Relaxed crystal structures

CoBe2 (Fd-3m), relaxed in PBE:
{"group": "Fd-3m", "origin": 2, "cell": {"a": 5.827}, "sites": [["Co", "8a", 0.125, 0.125, 0.125], ["Be", "16d", 0.5, 0.5, 0.5]]}
